Relaxed surfaces of ReTa7RhNb7O40 (Cm)

Miller indices refer to the conventional cell with roughly a = 14.2 Å, b = 11.4 Å, c = 12.3 Å, beta = 90.4°. A slab's termination, or an adsorbate's site, needn't be the most stable one. Unless it was free, the lattice is the bulk crystal's, which may come from another functional.

A (101) slab (21 Nb, 120 O, 3 Re, 3 Rh and 21 Ta atoms), relaxed in r2SCAN with the first 80 atoms held:
168
Lattice="11.403 0 0 0 18.8799 0 0 0 28.8267" pbc="T T F"
O 2.847 4.083 11.702
O 8.556 4.083 11.702
O 4.354 17.136 11.734
O 7.049 17.136 11.734
O 1.473 12.183 11.763
O 9.93 12.183 11.763
O 1.361 17.048 11.812
O 10.042 17.048 11.812
Nb 2.752 10.574 11.906
Nb 8.651 10.574 11.906
O 1.43 9.382 12.1
O 4.269 9.368 12.089
O 7.134 9.368 12.089
O 9.973 9.382 12.1
Rh 0 8.026 12.249
Nb 5.701 8.175 12.268
O 1.509 1.772 12.386
O 9.894 1.772 12.386
O 1.385 6.61 12.402
O 4.344 6.616 12.433
O 7.059 6.616 12.433
O 10.018 6.61 12.402
O 5.701 14.681 12.376
O 4.291 1.761 12.483
O 7.112 1.761 12.483
O 0 14.715 12.495
Ta 2.851 5.639 12.791
Ta 8.552 5.639 12.791
Nb 5.701 16.424 12.932
Nb 0 16.504 13.252
Ta 0 1.366 13.378
Re 5.701 1.395 13.411
O 0 18.444 13.779
O 5.701 18.584 13.776
O 2.906 11.078 13.881
O 8.497 11.078 13.881
O 0 8.208 14.172
O 5.701 8.264 14.249
O 4.318 16.244 14.314
O 7.085 16.244 14.314
O 1.424 16.119 14.464
O 9.978 16.119 14.464
O 2.892 5.106 14.564
O 8.511 5.106 14.564
O 0 2.346 14.923
O 5.701 2.335 14.86
O 2.924 13.891 15.037
O 8.479 13.891 15.037
Ta 2.909 12.078 15.404
Ta 8.494 12.078 15.404
Nb 2.996 15.834 15.518
Nb 8.407 15.834 15.518
Ta 0 7.66 15.902
Ta 5.701 7.779 16.037
O 1.479 6.697 16.296
O 9.924 6.697 16.296
O 2.854 17.555 16.34
O 8.549 17.555 16.34
O 4.229 6.775 16.402
O 7.174 6.775 16.402
O 1.347 11.727 16.372
O 10.056 11.727 16.372
Nb 2.95 5.166 16.544
Nb 8.453 5.166 16.544
O 4.34 11.639 16.451
O 7.063 11.639 16.451
O 1.432 3.96 16.727
O 4.271 3.974 16.738
O 7.132 3.974 16.738
O 9.971 3.96 16.727
Rh 5.701 2.617 16.887
Nb 0 2.767 16.906
O 4.316 1.202 17.041
O 7.087 1.202 17.041
O 0 9.273 17.015
O 4.193 15.244 17.025
O 7.21 15.244 17.025
O 1.357 1.208 17.071
O 10.046 1.208 17.071
O 5.701 9.306 17.134
O 1.346 13.27 6.783
O 10.057 13.27 6.783
O 0 2.94 7.049
O 5.701 2.968 7.28
O 1.393 10.651 7.496
O 10.01 10.651 7.496
O 4.118 11.339 7.537
O 7.285 11.339 7.537
Nb 0 12.53 7.568
O 4.174 8.391 7.816
O 7.229 8.391 7.816
O 1.443 8.058 7.977
O 9.96 8.058 7.977
Rh 5.701 12.153 7.99
Ta 2.921 9.991 8.127
Ta 8.482 9.991 8.127
O 0 5.591 8.456
O 5.701 5.641 8.452
Ta 5.701 7.543 8.48
Nb 0 3.578 8.615
Re 0 7.385 8.644
Nb 5.701 3.676 8.819
O 2.783 16.51 9.331
O 8.62 16.51 9.331
O 5.701 13.396 9.368
O 0 13.253 9.51
O 1.46 2.907 9.572
O 9.943 2.907 9.572
O 4.235 2.934 9.771
O 7.168 2.934 9.771
O 2.828 10.287 9.914
O 8.575 10.287 9.914
O 5.701 7.881 10.244
O 2.841 0.538 10.328
O 8.562 0.538 10.328
O 0 7.759 10.31
Ta 2.789 17.505 10.745
Ta 8.614 17.505 10.745
Nb 2.747 2.333 10.851
Nb 8.656 2.333 10.851
Ta 5.701 13.082 11.235
Ta 0 13.186 11.34
O 4.246 12.091 11.584
O 7.157 12.091 11.584
O 1.411 15.141 17.076
O 9.992 15.141 17.076
Ta 2.857 0.237 17.445
Ta 8.545 0.237 17.445
Nb 0 11.001 17.676
Nb 5.701 11.145 17.92
Re 0 14.761 18.001
Ta 5.701 14.826 18.047
O 2.756 5.601 18.497
O 8.647 5.601 18.497
O 5.701 12.943 18.519
O 0 13.068 18.457
O 5.701 3.085 18.795
O 0 3.143 18.904
O 1.372 10.55 18.979
O 10.031 10.55 18.979
O 4.316 10.502 19.123
O 7.087 10.502 19.123
O 2.839 0.177 19.343
O 8.564 0.177 19.343
O 0 15.725 19.394
O 5.701 15.861 19.443
Nb 2.797 9.817 19.997
Nb 8.606 9.817 19.997
Ta 2.823 5.946 20.253
Ta 8.58 5.946 20.253
O 2.81 7.833 20.338
O 8.593 7.833 20.338
Ta 5.701 3.55 20.506
Ta 0 3.55 20.657
O 4.374 5.065 20.778
O 7.029 5.065 20.778
O 1.329 5.049 20.921
O 10.074 5.049 20.921
Nb 2.863 1.178 21.022
Nb 8.54 1.178 21.022
O 1.357 2.342 21.248
O 10.046 2.342 21.248
O 4.344 2.364 21.17
O 7.059 2.364 21.17
O 2.737 10.532 21.535
O 8.666 10.532 21.535
O 2.899 0.095 22.324
O 8.504 0.095 22.324

A (010) slab (14 Nb, 80 O, 2 Re, 2 Rh and 14 Ta atoms), relaxed in r2SCAN with the first 72 atoms held:
112
Lattice="12.2915 0 0 0.0938 14.2497 0 0 0 29.3095" pbc="T T F"
O 9.809 0.243 11.804
Nb 11.372 1.193 11.804
O 6.965 1.304 11.804
O 1.134 2.27 11.804
Rh 5.394 2.428 11.804
O 3.678 3.545 11.804
Re 1.968 3.785 11.804
Ta 8.138 6.881 11.804
O 9.968 7.314 11.804
Nb 11.713 8.168 11.804
O 7.106 8.42 11.804
O 1.092 9.287 11.804
Nb 5.553 9.653 11.804
O 3.78 10.636 11.804
Ta 1.971 10.91 11.804
Ta 8.005 14.005 11.804
O 0.005 0.151 13.188
O 4.581 1.259 13.189
O 10.934 2.517 13.151
O 6.171 3.55 13.234
O 1.508 4.671 13.214
O 0.083 7.083 13.229
O 4.655 8.368 13.161
O 10.983 9.524 13.165
O 6.2 10.671 13.236
O 7.754 5.884 13.277
O 1.489 11.867 13.313
O 7.671 13.02 13.283
Nb 0.739 13.301 14.509
Nb 6.807 4.576 14.556
O 5.272 5.83 14.614
Ta 10.481 10.541 14.596
O 8.676 10.786 14.6
O 11.393 12.15 14.582
Ta 4.238 0.271 14.655
Ta 10.434 3.416 14.713
O 8.629 3.661 14.71
O 11.346 5.025 14.728
O 2.441 6.936 14.658
Ta 4.285 7.396 14.654
O 5.319 12.955 14.696
O 2.488 14.061 14.651
Nb 0.692 6.176 14.8
Nb 6.854 11.701 14.754
O 1.442 4.742 15.997
O 7.624 5.895 16.026
O 7.801 13.009 16.033
O 4.608 1.243 16.148
O 10.936 2.399 16.144
O 6.153 3.546 16.073
O 0.052 7.276 16.122
O 4.628 8.383 16.12
O 6.218 10.674 16.075
O 1.555 11.796 16.095
O 0.13 14.208 16.081
O 10.981 9.641 16.158
O 9.921 0.19 17.506
Nb 11.666 1.044 17.506
O 7.06 1.295 17.506
O 1.045 2.162 17.506
Nb 5.506 2.528 17.506
O 3.733 3.511 17.506
Ta 1.925 3.785 17.506
Ta 7.958 6.88 17.506
O 9.856 7.367 17.506
Nb 11.419 8.318 17.506
O 7.012 8.429 17.506
O 1.181 9.395 17.506
Rh 5.441 9.553 17.506
O 3.725 10.67 17.506
Re 2.015 10.91 17.506
Ta 8.184 14.006 17.506
O 6.645 11.647 7.372
O 4.975 0.838 7.589
O 10.763 9.521 7.661
O 11.805 12.29 8.483
O 2.32 13.994 8.52
Ta 10.561 10.66 8.934
Ta 4.217 0.169 8.983
O 8.693 11.018 9.13
Nb 6.848 11.669 9.052
Nb 0.756 13.384 9.257
O 5.219 12.847 9.404
O 12.043 0.585 10.125
O 5.929 10.244 10.106
O 7.694 13.15 10.245
O 4.502 1.346 10.391
O 1.533 4.639 10.417
O 7.696 5.891 10.431
O 0.075 7.277 10.477
O 11.126 9.866 10.479
O 1.445 12.21 10.497
O 0.028 0.152 18.832
O 11.079 2.741 18.831
O 1.399 5.085 18.812
O 4.549 8.471 18.919
O 1.579 11.764 18.892
O 7.743 13.016 18.879
O 7.647 6.025 19.065
O 5.882 3.119 19.203
O 12.09 7.71 19.185
O 5.172 5.722 19.905
Nb 0.709 6.259 20.053
O 8.646 3.893 20.18
Nb 6.801 4.544 20.257
Ta 4.263 7.294 20.326
Ta 10.514 3.536 20.375
O 11.758 5.165 20.826
O 2.273 6.869 20.789
O 10.716 2.397 21.648
O 5.022 7.963 21.72
O 6.598 4.522 21.938

A (101) slab (21 Nb, 120 O, 3 Re, 3 Rh and 21 Ta atoms), relaxed in r2SCAN with the first 73 atoms held:
168
Lattice="11.403 0 0 0 18.8799 0 0 0 29.8572" pbc="T T F"
Re 0 6.803 11.618
O 5.701 4.972 11.986
O 0 5.112 11.983
O 2.796 16.487 12.089
O 8.607 16.487 12.089
O 5.701 13.617 12.379
O 1.384 2.772 12.521
O 10.019 2.772 12.521
O 0 13.672 12.456
O 4.277 2.647 12.671
O 7.126 2.647 12.671
O 2.81 10.514 12.771
O 8.593 10.514 12.771
O 0 7.744 13.067
O 5.701 7.754 13.13
O 2.778 0.419 13.244
O 8.625 0.419 13.244
Ta 2.792 17.487 13.611
Ta 8.611 17.487 13.611
Nb 2.705 2.362 13.725
Nb 8.698 2.362 13.725
Ta 5.701 13.068 14.109
Ta 0 13.187 14.244
O 2.847 4.083 14.547
O 8.556 4.083 14.547
O 4.222 12.105 14.503
O 7.181 12.105 14.503
O 1.473 12.183 14.609
O 9.93 12.183 14.609
O 4.354 17.136 14.579
O 7.049 17.136 14.579
O 1.361 17.048 14.658
O 10.042 17.048 14.658
Nb 2.752 10.574 14.752
Nb 8.651 10.574 14.752
O 1.43 9.382 14.945
O 4.269 9.368 14.934
O 7.134 9.368 14.934
O 9.973 9.382 14.945
Rh 0 8.026 15.094
Nb 5.701 8.175 15.114
O 1.509 1.772 15.232
O 9.894 1.772 15.232
O 1.385 6.61 15.248
O 10.018 6.61 15.248
O 5.701 14.681 15.222
O 4.291 1.761 15.328
O 7.112 1.761 15.328
O 4.344 6.616 15.278
O 7.059 6.616 15.278
O 0 14.715 15.341
Ta 2.851 5.639 15.637
Ta 8.552 5.639 15.637
Nb 5.701 16.424 15.778
Nb 0 16.504 16.098
Ta 0 1.366 16.224
Re 5.701 1.395 16.257
O 0 18.444 16.625
O 5.701 18.584 16.622
O 2.906 11.078 16.727
O 8.497 11.078 16.727
O 0 8.208 17.017
O 5.701 8.264 17.095
O 4.318 16.244 17.159
O 7.085 16.244 17.159
O 1.424 16.119 17.31
O 9.978 16.119 17.31
O 2.892 5.106 17.409
O 8.511 5.106 17.409
O 5.701 2.335 17.705
O 0 2.346 17.769
O 2.924 13.891 17.883
O 8.479 13.891 17.883
O 2.964 3.207 7.512
O 8.439 3.207 7.512
O 0 18.857 7.709
O 5.701 0.124 7.823
O 4.196 8.217 7.884
O 7.207 8.217 7.884
O 2.61 5.977 8.556
O 8.793 5.977 8.556
Ta 2.872 4.111 8.968
Ta 8.531 4.111 8.968
Nb 3.16 7.731 9.131
Nb 8.243 7.731 9.131
Ta 0 18.321 9.339
Ta 5.701 18.507 9.463
O 1.534 17.257 9.594
O 9.869 17.257 9.594
O 4.184 17.375 9.718
O 7.219 17.375 9.718
O 1.332 3.502 9.918
O 10.071 3.502 9.918
O 2.621 9.499 9.855
O 8.782 9.499 9.855
O 4.349 3.649 10.054
O 7.054 3.649 10.054
O 1.42 14.669 10.073
O 9.983 14.669 10.073
Nb 2.944 16.002 10.234
Nb 8.459 16.002 10.234
O 4.231 14.718 10.279
O 7.172 14.718 10.279
Rh 5.701 13.362 10.487
O 0 1.012 10.556
O 5.701 1.172 10.62
O 4.231 7.172 10.602
O 7.172 7.172 10.602
O 1.316 12.036 10.551
O 4.292 11.953 10.602
O 7.111 11.953 10.602
O 10.087 12.036 10.551
Nb 0 13.566 10.59
O 1.389 7.196 10.681
O 10.014 7.196 10.681
Nb 0 2.802 11.048
Ta 2.794 11.001 10.962
Ta 8.609 11.001 10.962
Nb 5.701 2.972 11.317
Ta 5.701 6.727 11.634
Ta 2.963 12.088 18.257
Ta 8.44 12.088 18.257
Nb 3.051 15.863 18.418
Nb 8.352 15.863 18.418
Ta 0 7.684 18.771
Ta 5.701 7.725 18.916
O 1.482 6.718 19.157
O 9.921 6.718 19.157
O 4.383 11.677 19.2
O 7.02 11.677 19.2
Nb 2.937 5.169 19.29
Nb 8.466 5.169 19.29
O 2.668 17.513 19.278
O 8.734 17.513 19.278
O 4.183 6.712 19.412
O 7.219 6.712 19.412
O 1.415 11.634 19.374
O 9.988 11.634 19.374
O 4.288 1.216 19.638
O 7.115 1.216 19.638
Rh 5.701 2.57 19.635
Nb 0 2.746 19.647
O 4.224 3.961 19.616
O 7.179 3.961 19.616
O 1.404 4.122 19.834
O 9.999 4.122 19.834
O 5.701 9.227 19.841
O 4.108 15.259 19.858
O 7.295 15.259 19.858
O 0 9.171 20.073
O 1.313 1.471 20.157
O 10.09 1.471 20.157
Ta 2.845 0.293 20.299
Ta 8.558 0.293 20.299
Nb 0 10.994 20.301
Ta 5.701 14.815 20.893
Nb 5.701 11.055 21.009
O 5.701 13.043 21.362
O 1.372 14.414 21.415
O 10.031 14.414 21.415
O 4.276 10.554 21.909
O 7.127 10.554 21.909
O 0 11.919 21.981
O 3.075 18.84 21.975
O 8.327 18.84 21.975
Re 0 13.783 22.202
O 5.701 15.755 22.335
O 0 14.229 23.83

A (101) slab (21 Nb, 120 O, 3 Re, 3 Rh and 21 Ta atoms), relaxed in r2SCAN with the first 73 atoms held:
168
Lattice="11.403 0 0 0 18.8799 0 0 0 29.8572" pbc="T T F"
Re 0 6.803 11.618
O 5.701 4.972 11.986
O 0 5.112 11.983
O 2.796 16.487 12.089
O 8.607 16.487 12.089
O 5.701 13.617 12.379
O 1.384 2.772 12.521
O 10.019 2.772 12.521
O 0 13.672 12.456
O 4.277 2.647 12.671
O 7.126 2.647 12.671
O 2.81 10.514 12.771
O 8.593 10.514 12.771
O 0 7.744 13.067
O 5.701 7.754 13.13
O 2.778 0.419 13.244
O 8.625 0.419 13.244
Ta 2.792 17.487 13.611
Ta 8.611 17.487 13.611
Nb 2.705 2.362 13.725
Nb 8.698 2.362 13.725
Ta 5.701 13.068 14.109
Ta 0 13.187 14.244
O 2.847 4.083 14.547
O 8.556 4.083 14.547
O 4.222 12.105 14.503
O 7.181 12.105 14.503
O 1.473 12.183 14.609
O 9.93 12.183 14.609
O 4.354 17.136 14.579
O 7.049 17.136 14.579
O 1.361 17.048 14.658
O 10.042 17.048 14.658
Nb 2.752 10.574 14.752
Nb 8.651 10.574 14.752
O 1.43 9.382 14.945
O 4.269 9.368 14.934
O 7.134 9.368 14.934
O 9.973 9.382 14.945
Rh 0 8.026 15.094
Nb 5.701 8.175 15.114
O 1.509 1.772 15.232
O 9.894 1.772 15.232
O 1.385 6.61 15.248
O 10.018 6.61 15.248
O 5.701 14.681 15.222
O 4.291 1.761 15.328
O 7.112 1.761 15.328
O 4.344 6.616 15.278
O 7.059 6.616 15.278
O 0 14.715 15.341
Ta 2.851 5.639 15.637
Ta 8.552 5.639 15.637
Nb 5.701 16.424 15.778
Nb 0 16.504 16.098
Ta 0 1.366 16.224
Re 5.701 1.395 16.257
O 0 18.444 16.625
O 5.701 18.584 16.622
O 2.906 11.078 16.727
O 8.497 11.078 16.727
O 0 8.208 17.017
O 5.701 8.264 17.095
O 4.318 16.244 17.159
O 7.085 16.244 17.159
O 1.424 16.119 17.31
O 9.978 16.119 17.31
O 2.892 5.106 17.409
O 8.511 5.106 17.409
O 5.701 2.335 17.705
O 0 2.346 17.769
O 2.924 13.891 17.883
O 8.479 13.891 17.883
O 2.964 3.207 7.514
O 8.439 3.207 7.514
O 0 18.858 7.708
O 5.701 0.12 7.822
O 4.213 8.214 7.891
O 7.19 8.214 7.891
O 2.612 5.979 8.554
O 8.791 5.979 8.554
Ta 2.872 4.113 8.969
Ta 8.531 4.113 8.969
Nb 3.165 7.731 9.131
Nb 8.238 7.731 9.131
Ta 0 18.321 9.338
Ta 5.701 18.507 9.463
O 1.534 17.257 9.592
O 9.869 17.257 9.592
O 4.184 17.376 9.72
O 7.219 17.376 9.72
O 1.332 3.505 9.919
O 10.071 3.505 9.919
O 2.624 9.499 9.853
O 8.779 9.499 9.853
O 4.349 3.651 10.055
O 7.054 3.651 10.055
O 1.42 14.669 10.074
O 9.983 14.669 10.074
Nb 2.944 16.003 10.235
Nb 8.458 16.003 10.235
O 4.231 14.719 10.279
O 7.172 14.719 10.279
Rh 5.701 13.362 10.486
O 0 1.012 10.555
O 5.701 1.174 10.617
O 4.228 7.169 10.606
O 7.175 7.169 10.606
O 1.316 12.034 10.55
O 4.292 11.954 10.602
O 7.111 11.954 10.602
O 10.087 12.034 10.55
Nb 0 13.567 10.59
O 1.389 7.196 10.681
O 10.014 7.196 10.681
Nb 0 2.802 11.049
Ta 2.794 11.001 10.961
Ta 8.609 11.001 10.961
Nb 5.701 2.973 11.317
Ta 5.701 6.726 11.635
Ta 2.991 12.099 18.239
Ta 8.412 12.099 18.239
Nb 3.033 15.869 18.44
Nb 8.369 15.869 18.44
Ta 0 7.755 18.793
Ta 5.701 7.743 18.919
O 1.473 6.773 19.174
O 9.93 6.773 19.174
O 4.386 11.683 19.224
O 7.017 11.683 19.224
Nb 2.929 5.198 19.289
Nb 8.474 5.198 19.289
O 1.399 11.619 19.284
O 10.004 11.619 19.284
O 2.688 17.55 19.259
O 8.715 17.55 19.259
O 4.178 6.74 19.411
O 7.225 6.74 19.411
Rh 5.701 2.609 19.643
Nb 0 2.765 19.642
O 4.218 3.997 19.622
O 7.185 3.997 19.622
O 4.291 1.255 19.667
O 7.112 1.255 19.667
O 1.397 4.152 19.829
O 10.006 4.152 19.829
O 5.701 9.246 19.846
O 4.137 15.283 19.859
O 7.266 15.283 19.859
O 0 9.277 20.108
O 1.377 14.873 20.126
O 10.026 14.873 20.126
O 1.315 1.498 20.159
O 10.088 1.498 20.159
Ta 2.848 0.317 20.298
Ta 8.555 0.317 20.298
Nb 0 11.115 20.278
Ta 5.701 14.829 20.908
Nb 5.701 11.068 21.018
Re 0 14.481 21.071
O 5.701 13.051 21.376
O 0 12.693 21.517
O 4.271 10.568 21.918
O 7.132 10.568 21.918
O 3.056 18.832 21.971
O 8.347 18.832 21.971
O 5.701 15.769 22.353
O 0 15.421 22.464

A (001) slab (7 Nb, 40 O, 1 Re, 1 Rh and 7 Ta atoms), relaxed in r2SCAN with the first 24 atoms held:
56
Lattice="9.1254 0 0 2.0009 8.9033 0 0 0 28.5054" pbc="T T F"
Nb 9.361 3.713 11.831
Nb 5.675 8.319 11.831
O 4.509 3.608 12.011
O 10.079 8.065 12.105
O 7.409 4.034 12.64
O 5.561 6.344 12.64
O 9.134 1.894 12.77
O 3.85 8.497 12.77
Ta 5.713 4.572 12.967
Ta 0.149 0.119 13.147
O 9.97 4.398 13.659
O 6.477 8.763 13.659
O 5.323 4.26 14.862
O 10.927 8.744 14.974
Ta 4.66 0.003 15.466
Ta 1.024 4.546 15.466
O 4.384 1.782 15.972
O 2.7 3.886 15.972
O 10.048 6.297 15.974
O 8.347 8.423 15.974
O 8.88 3.548 16.367
Nb 4.573 3.66 16.418
O 5.409 7.886 16.367
Nb 10.252 8.203 16.713
O 7.448 2.369 7.647
O 3.945 6.747 7.647
Ta 7.086 1.987 9.293
Ta 3.492 6.478 9.293
O 7.125 0.088 9.562
O 5.35 2.557 9.639
O 3.667 4.659 9.639
O 1.648 6.933 9.562
O 8.389 2.869 10.401
O 4.639 7.556 10.401
Rh 3.677 2.943 10.472
Nb 9.204 7.365 10.579
O 9.144 5.509 11.147
O 7.38 7.713 11.147
O 3.667 1.13 11.262
O 1.907 3.33 11.262
O 6.265 3.194 17.376
O 4.49 5.412 17.376
O 8.105 1.033 17.592
O 2.785 7.681 17.592
Nb 8.013 2.921 17.882
Nb 4.607 7.178 17.882
O 9.181 7.346 18.231
O 3.649 2.92 18.395
O 2.645 0.276 18.808
O 0.849 2.52 18.808
O 8.086 4.459 19.034
O 6.123 6.911 19.034
Re 2.46 1.968 19.24
Ta 7.974 6.381 19.301
O 2.682 2.146 20.907
O 8.383 6.708 20.941

A (110) slab (14 Nb, 80 O, 2 Re, 2 Rh and 14 Ta atoms), relaxed in r2SCAN with the first 65 atoms held:
112
Lattice="9.1254 0 0 -0.0632 12.2914 0 0 0 34.3349" pbc="T T F"
Ta 2.15 8.055 11.759
O 0.158 4.562 11.889
O 4.79 1.439 12.039
O 5.655 6.107 12.723
O 1.08 12.287 12.745
O 6.385 10.874 13.434
O 2.01 7.671 13.532
Re 4.599 1.898 13.693
Ta -0.013 4.191 13.663
O 4.777 3.609 13.843
O 0.353 2.349 13.953
O 3.028 1.43 14.241
O 7.423 4.526 14.19
Nb 0.866 0.603 14.539
Rh 5.641 5.329 14.541
O 5.786 1.07 14.64
O 1.23 5.185 14.609
O 8.247 12.245 14.883
O 3.867 6.097 14.957
O 6.51 6.905 15.243
O 1.756 11.261 15.201
Nb 2.237 6.725 15.348
Nb 6.574 11.312 15.313
O 4.701 10.865 15.538
O 0.284 7.532 15.672
O 7.324 9.753 15.907
O 2.846 8.55 16.04
Ta 7.714 7.857 16.211
Ta 3.025 10.356 16.195
O 1.234 1.354 16.369
O 5.692 4.517 16.353
O 6.518 12.236 17.044
O 2.096 6.07 17.176
O 2.923 10.857 17.948
O 7.562 7.522 17.982
Ta 1.037 1.836 18.145
Ta 5.549 4.172 18.115
O 1.241 3.646 18.316
O 5.921 2.331 18.399
O 8.474 1.345 18.725
O 3.855 4.534 18.673
Nb 6.611 0.585 18.763
Nb 2 5.423 18.93
O 6.741 5.166 19.125
O 2.308 0.963 19.159
O 0.307 6.061 19.412
O 4.861 12.259 19.424
O 7.41 11.243 19.539
O 2.954 6.981 19.701
Nb 3.127 11.588 19.858
Nb 7.676 6.706 19.953
O 5.851 7.644 20.135
O 1.222 10.849 20.074
O 8.478 8.532 20.405
O 3.803 9.847 20.391
Ta 8.662 10.338 20.555
Ta 4.15 8.018 20.662
O 2.159 4.525 20.793
O 6.791 1.402 20.942
O 7.656 6.07 21.627
O 3.081 12.25 21.648
O 8.386 10.837 22.337
O 4.011 7.634 22.435
Re 6.599 1.861 22.596
Ta 1.988 4.154 22.566
O 8.342 1.591 7.342
O 3.833 4.469 7.338
O 4.42 0.013 7.989
O 8.987 6.31 8.289
Ta 8.16 1.877 9.054
Ta 3.588 4.253 9.06
O 8.394 3.716 9.36
O 1.841 4.75 9.444
O 3.844 2.435 9.502
Nb 4.596 0.626 9.551
O 6.433 1.371 9.556
Nb 0.007 5.503 9.812
O 0.297 0.75 9.984
O 4.781 5.427 9.99
O 2.781 12.188 10.412
O 7.377 6.208 10.501
O 5.403 11.342 10.601
O 0.989 6.984 10.857
Nb 1.134 11.683 10.973
Nb 5.686 6.731 11.058
O 8.322 10.843 11.054
O 3.855 7.71 11.184
O 6.354 8.625 11.281
O 1.687 9.837 11.346
Ta 6.624 10.419 11.565
O 6.721 3.589 22.788
O 4.987 1.411 23.141
O 2.485 2.373 23.141
O 0.274 4.419 23.082
Nb 3.027 0.572 23.377
O 7.781 0.959 23.536
O 3.151 5.295 23.459
Rh 7.661 5.297 23.486
O 1.215 12.289 24.011
Nb 8.736 11.245 24.116
O 5.811 6.038 24.166
O 8.721 6.769 24.238
Nb 4.223 6.89 24.163
O 3.957 11.638 24.477
O 0.383 9.681 24.689
O 4.914 8.66 24.776
O 7.056 11.056 24.994
O 2.574 7.255 25.184
Ta 0.722 7.781 25.267
Ta 5.226 10.44 25.31
O 0.204 7.657 26.908
O 4.936 10.531 26.998
